Relaxed surfaces of Ga5HfZnN7 (C222)

Miller indices refer to the conventional cell with roughly a = 4.6 Å, b = 32.1 Å, c = 4.6 Å. A slab's termination, or an adsorbate's site, needn't be the most stable one. Unless it was free, the lattice is the bulk crystal's, which may come from another functional.

A (101) slab (70 Ga, 14 Hf, 98 N and 14 Zn atoms), relaxed in r2SCAN:
196
Lattice="6.4198 0 0 0 32.4171 0 0 0 24.634" pbc="T T F"
Hf 4.815 11.501 7.314
Hf 4.816 20.683 7.314
N 0.001 3.315 7.384
N 0.003 26.468 7.383
N 3.21 3.284 7.516
N 3.221 8.145 7.49
N 6.407 8.174 7.481
N 3.218 17.323 7.484
N 6.412 17.324 7.484
N 3.208 26.433 7.513
N 3.209 31.264 7.532
N 6.419 31.295 7.525
N 3.312 12.686 7.597
N 6.32 12.684 7.599
N 3.312 21.865 7.601
N 6.32 21.864 7.605
Ga 1.562 2.42 7.717
Ga 4.859 2.422 7.719
Ga 1.592 7.285 7.732
Zn 1.607 11.823 7.726
Ga 1.605 16.438 7.729
Zn 1.606 21.002 7.729
Ga 1.56 25.565 7.725
Ga 4.861 25.577 7.726
Ga 4.828 7.254 7.759
Ga 4.815 16.425 7.75
Ga 1.591 30.397 7.77
Ga 4.828 30.396 7.77
Zn 0.004 4.616 8.949
Hf 3.204 4.637 9.035
N 4.813 10.369 9.033
N 4.815 19.542 9.028
Zn 0 27.75 8.969
Hf 3.208 27.773 9.045
Ga -0.001 0.006 9.103
Ga 3.21 0.001 9.094
N 1.606 1.097 9.124
N 4.813 1.098 9.124
N 1.587 5.89 9.071
N 4.832 5.871 9.094
Ga 3.215 9.279 9.098
Ga 6.415 9.288 9.101
N 1.607 10.349 9.116
Ga 3.234 13.934 9.051
Ga 6.396 13.933 9.052
N 1.605 15.041 9.061
N 4.815 15.062 9.099
Ga 3.213 18.457 9.092
Ga 6.417 18.457 9.092
N 1.605 19.526 9.113
Ga 3.237 23.104 9.06
Ga 6.392 23.1 9.067
N 1.604 24.202 9.083
N 4.816 24.236 9.106
N 1.585 29.013 9.111
N 4.833 29.012 9.111
Zn 4.814 11.624 10.649
Ga 1.608 2.25 10.73
Ga 4.81 2.252 10.73
N 0 3.367 10.694
N 3.208 3.389 10.686
Ga 1.601 7.007 10.721
Ga 4.818 7.005 10.737
N 3.212 8.117 10.709
N 6.417 8.125 10.709
N 0.003 12.862 10.718
N 3.208 12.864 10.718
Ga 1.605 16.18 10.704
Ga 4.815 16.191 10.732
N 0 17.297 10.702
N 3.21 17.297 10.702
Zn 4.814 20.79 10.651
N 0.001 22.034 10.728
N 3.208 22.033 10.724
Ga 1.607 25.364 10.703
Ga 4.812 25.377 10.722
N 0.003 26.494 10.691
N 3.207 26.513 10.682
Ga 1.601 30.15 10.741
Ga 4.818 30.15 10.74
N 0 31.288 10.726
N 3.21 31.279 10.722
Hf 1.607 11.609 10.751
Hf 1.605 20.779 10.755
N 1.612 1.116 12.318
N 4.808 1.116 12.316
Hf 0 4.609 12.317
Zn 3.21 4.618 12.317
N 1.605 5.878 12.309
N 4.815 5.878 12.325
Ga 0 9.241 12.317
Ga 3.21 9.234 12.317
N 4.813 10.345 12.276
Ga 0 13.968 12.317
Ga 3.21 13.969 12.317
N 1.605 15.082 12.308
N 4.815 15.082 12.326
Ga 0 18.404 12.317
Ga 3.21 18.404 12.317
N 4.815 19.513 12.276
Ga 3.21 23.145 12.317
Ga 0 23.151 12.317
N 1.61 24.27 12.313
N 4.809 24.27 12.321
Hf 0 27.733 12.317
Zn 3.21 27.738 12.317
N 1.604 29.012 12.318
N 4.816 29.012 12.316
Ga 0 32.41 12.317
Ga 3.21 32.397 12.317
N 1.607 10.345 12.358
N 1.605 19.513 12.358
Ga 1.61 2.252 13.904
Ga 4.812 2.25 13.904
N 0 3.367 13.94
N 3.212 3.389 13.948
Ga 1.602 7.005 13.897
Ga 4.819 7.007 13.913
N 0.003 8.125 13.925
N 3.208 8.117 13.925
Hf 4.813 11.609 13.883
N 3.212 12.864 13.916
N 6.417 12.862 13.916
Ga 1.605 16.191 13.902
Ga 4.815 16.18 13.93
N 0 17.297 13.932
N 3.21 17.297 13.932
Hf 4.815 20.779 13.879
N 3.212 22.033 13.91
N 6.419 22.034 13.906
Ga 1.608 25.377 13.912
Ga 4.813 25.364 13.931
N 6.417 26.494 13.943
Ga 1.602 30.15 13.894
Ga 4.818 30.15 13.893
N 0 31.288 13.908
N 3.21 31.279 13.912
Zn 1.606 11.624 13.985
Zn 1.606 20.79 13.983
N 3.213 26.513 13.952
Ga 0.001 0.006 15.531
Ga 3.21 0.001 15.54
N 1.607 1.098 15.51
N 4.814 1.097 15.51
N 1.587 5.871 15.54
Ga 0.005 9.288 15.533
Ga 3.205 9.279 15.536
N 4.812 10.349 15.518
N 1.604 15.062 15.535
Ga 0.002 18.457 15.542
Ga 3.207 18.457 15.542
N 4.815 19.526 15.521
N 1.604 24.236 15.528
N 1.587 29.012 15.523
N 4.835 29.013 15.523
Hf 3.216 4.637 15.599
N 4.833 5.89 15.563
N 1.607 10.369 15.601
Ga 0.024 13.933 15.582
Ga 3.185 13.934 15.583
N 4.815 15.041 15.573
N 1.605 19.542 15.606
Ga 0.027 23.1 15.567
Ga 3.182 23.104 15.574
N 4.816 24.202 15.551
Hf 3.212 27.773 15.589
Zn 6.416 4.616 15.685
Zn 0 27.75 15.665
Ga 1.561 2.422 16.915
Ga 4.858 2.42 16.917
Ga 1.592 7.254 16.875
Ga 4.828 7.285 16.902
Zn 4.813 11.823 16.908
Ga 1.604 16.425 16.884
Ga 4.815 16.438 16.905
Zn 4.813 21.002 16.905
Ga 1.559 25.577 16.908
Ga 4.86 25.565 16.909
Ga 1.592 30.396 16.864
Ga 4.829 30.397 16.864
N 0.1 12.684 17.035
N 3.108 12.686 17.037
N 0.1 21.864 17.029
N 3.108 21.865 17.033
N 3.209 3.284 17.118
N 3.198 8.145 17.144
N 0.007 17.324 17.15
N 3.202 17.323 17.15
N 3.211 26.433 17.121
N 0.001 31.295 17.109
N 3.211 31.264 17.102
N 6.419 3.315 17.25
N 0.012 8.174 17.153
Hf 1.604 11.501 17.32
Hf 1.604 20.683 17.32
N 6.417 26.468 17.251

A (170) slab (40 Ga, 8 Hf, 56 N and 8 Zn atoms), relaxed in r2SCAN with the first 56 atoms held:
112
Lattice="4.5394 0 0 0 22.697 0 0 0 26.5224" pbc="T T F"
N 3.403 22.252 10.742
Zn 2.27 1.249 10.815
N 3.405 6.129 10.831
Ga 2.27 7.719 10.801
N 3.403 9.314 10.773
Zn 2.27 11.009 10.847
Ga 2.27 17.477 10.831
N 3.404 19.066 10.799
Ga 2.27 20.658 10.77
N 3.403 2.944 10.889
Ga 2.27 4.539 10.861
N 3.403 12.703 10.92
Ga 2.27 14.297 10.892
N 3.404 15.889 10.863
Ga 0 6.132 12.423
N 1.137 7.724 12.396
N 1.135 17.477 12.419
Ga 0 19.069 12.391
N 1.136 20.661 12.365
Hf 0 22.358 12.436
N 1.137 1.357 12.508
Ga 0 2.948 12.481
N 1.135 4.54 12.452
Hf 0 9.42 12.467
N 1.136 11.116 12.539
Ga 0 12.708 12.513
N 1.135 14.3 12.484
Ga 0 15.889 12.452
Ga 2.27 4.542 14.042
N 3.403 6.137 14.015
N 3.404 15.888 14.04
Ga 2.27 17.48 14.012
N 3.403 19.074 13.984
Ga 2.27 1.361 14.103
N 3.405 2.951 14.073
Zn 2.27 7.831 14.088
Ga 2.27 11.119 14.134
N 3.404 12.711 14.105
Ga 2.27 14.3 14.073
Zn 2.27 20.769 14.057
N 3.403 22.463 14.13
N 3.403 9.525 14.162
N 1.137 4.546 15.638
Ga 0 15.891 15.633
N 1.136 17.484 15.606
N 1.135 1.362 15.694
Ga 0 2.954 15.665
Hf 0 6.242 15.709
N 1.135 11.122 15.726
Ga 0 12.711 15.694
N 1.135 14.299 15.661
Hf 0 19.18 15.678
N 1.137 20.876 15.749
Ga 0 22.468 15.722
N 1.136 7.938 15.781
Ga 0 9.531 15.754
N 3.223 2.766 7.647
N 3.417 6.137 7.625
N 3.363 9.303 7.584
N 3.379 19.056 7.619
N 3.36 22.228 7.553
N 3.222 12.531 7.681
N 3.423 15.897 7.654
Ga 2.448 1.113 7.804
Zn 2.459 4.522 7.759
Ga 2.49 7.695 7.822
Ga 2.448 10.875 7.838
Zn 2.46 14.282 7.791
Ga 2.473 20.637 7.803
Ga 2.496 17.451 7.856
N 1.075 1.106 9.147
Hf 0.007 2.857 9.14
Ga 4.535 9.287 9.12
Ga 4.53 22.226 9.093
Ga 0.002 6.128 9.165
N 1.123 7.717 9.206
N 1.074 10.873 9.181
Hf 0.008 12.619 9.171
Ga 0.003 15.889 9.197
N 1.127 17.482 9.24
Ga 0.009 19.051 9.152
N 1.109 20.647 9.176
N 1.118 4.566 9.285
N 1.12 14.332 9.318
Ga 2.256 14.35 17.249
Ga 2.256 1.401 17.283
N 3.427 2.953 17.303
Ga 2.281 11.125 17.343
N 3.376 12.743 17.32
N 3.427 15.904 17.272
Zn 2.23 17.549 17.328
Zn 2.23 4.605 17.358
N 3.367 6.304 17.432
Ga 2.283 7.922 17.41
N 3.387 9.53 17.384
N 3.371 19.254 17.403
Ga 2.29 20.867 17.372
N 3.38 22.488 17.356
Ga 0.225 12.724 18.644
Ga 0.228 9.521 18.724
Ga 0.235 19.248 18.728
Ga 0.232 22.458 18.679
Ga 0.231 6.301 18.757
N 1.081 14.408 18.835
N 1.082 1.445 18.87
N 1.123 11.141 18.92
N 0.949 4.586 18.988
N 1.12 7.913 18.989
Hf 4.368 15.946 19.049
N 0.955 17.541 18.961
N 1.131 20.865 18.959
Hf 4.369 2.991 19.079

A (111) slab (40 Ga, 8 Hf, 56 N and 8 Zn atoms), relaxed in r2SCAN with the first 40 atoms held:
112
Lattice="6.4198 0 0 1.605 16.2878 0 0 0 27.4327" pbc="T T F"
Hf 3.21 4.27 11.603
Zn 6.42 4.27 11.603
N 1.603 5.525 11.727
N 4.817 5.525 11.727
Ga 3.21 8.86 12.057
Ga 6.42 8.858 12.057
N 1.605 9.972 12.165
N 4.815 9.972 12.169
Ga 3.21 13.596 12.526
Ga 6.42 13.596 12.526
N 1.605 14.707 12.636
N 4.815 14.707 12.636
Ga 1.605 1.743 12.965
Ga 4.815 1.743 12.965
N 3.21 2.856 13.077
N 6.42 2.857 13.073
Ga 1.605 6.479 13.434
Ga 4.815 6.481 13.434
N 3.21 7.59 13.544
N 6.42 7.59 13.544
Hf 1.605 11.069 13.889
Zn 4.815 11.069 13.889
N 3.212 12.324 14.013
N 6.418 12.324 14.013
Ga 1.605 15.655 14.343
Ga 4.815 15.655 14.343
N 1.605 0.474 14.452
N 4.815 0.474 14.452
Zn 3.21 3.954 14.797
Hf 6.42 3.954 14.797
N 1.607 5.209 14.921
N 4.813 5.209 14.921
Ga 3.21 8.541 15.251
Ga 6.42 8.543 15.251
N 1.605 9.656 15.364
N 4.814 9.656 15.359
Ga 3.21 13.279 15.72
Ga 6.42 13.28 15.72
N 1.605 14.391 15.83
N 4.815 14.391 15.83
Hf 1.606 11.726 7.234
Zn 4.814 11.921 7.639
N 3.127 12.797 7.73
N 6.503 12.794 7.731
N 1.594 1.133 8.048
N 4.825 1.133 8.047
Ga 3.21 0.235 8.216
Ga 6.42 0.211 8.229
Hf 6.419 4.509 8.217
Zn 3.212 4.779 8.633
N 1.509 5.672 8.59
N 4.912 5.68 8.592
N 1.608 10.131 8.605
N 4.813 10.232 8.875
Ga 3.193 9.251 9.063
Ga 6.437 9.262 9.055
Ga 3.192 13.91 9.281
Ga 6.437 13.909 9.281
N 1.605 15.006 9.437
N 4.815 14.999 9.407
Ga 1.599 2.111 9.759
Ga 4.821 2.11 9.76
N 3.21 3.177 9.845
N 6.419 3.215 9.805
Ga 1.576 6.713 10.194
Ga 4.844 6.72 10.196
N 3.204 7.855 10.304
N 6.426 7.884 10.317
Hf 4.814 11.391 10.697
Zn 1.605 11.461 10.771
N 3.219 12.63 10.808
N 6.41 12.629 10.808
N 1.604 0.8 11.238
N 4.816 0.8 11.239
Ga 1.605 15.981 11.182
Ga 4.815 15.975 11.167
Ga 1.608 1.453 16.158
Ga 4.811 1.453 16.158
N 6.42 2.54 16.263
N 3.21 2.561 16.276
Ga 1.603 6.207 16.627
Ga 4.818 6.204 16.629
N 3.209 7.281 16.722
N 6.421 7.286 16.721
Hf 4.814 10.718 17.142
Zn 1.606 10.731 17.2
N 3.194 11.989 17.187
N 6.435 11.988 17.187
N 1.605 0.152 17.636
N 4.815 0.152 17.635
Ga 1.605 15.359 17.573
Ga 4.815 15.356 17.579
Zn 6.42 3.628 18.142
Hf 3.21 3.652 18.053
N 1.585 4.863 18.09
N 4.834 4.863 18.093
N 1.608 9.281 18.457
N 4.812 9.334 18.544
Ga 3.217 8.317 18.587
Ga 6.413 8.329 18.592
Ga 3.198 13.202 18.681
Ga 6.432 13.202 18.681
N 4.815 14.047 19.002
N 1.605 14.072 19.014
Ga 1.563 1.333 19.178
Ga 4.857 1.333 19.178
N 3.21 2.157 19.446
N 6.42 2.183 19.574
Ga 1.589 6.106 19.59
Ga 4.83 6.102 19.599
N 3.21 6.891 19.909
N 6.419 6.927 19.933
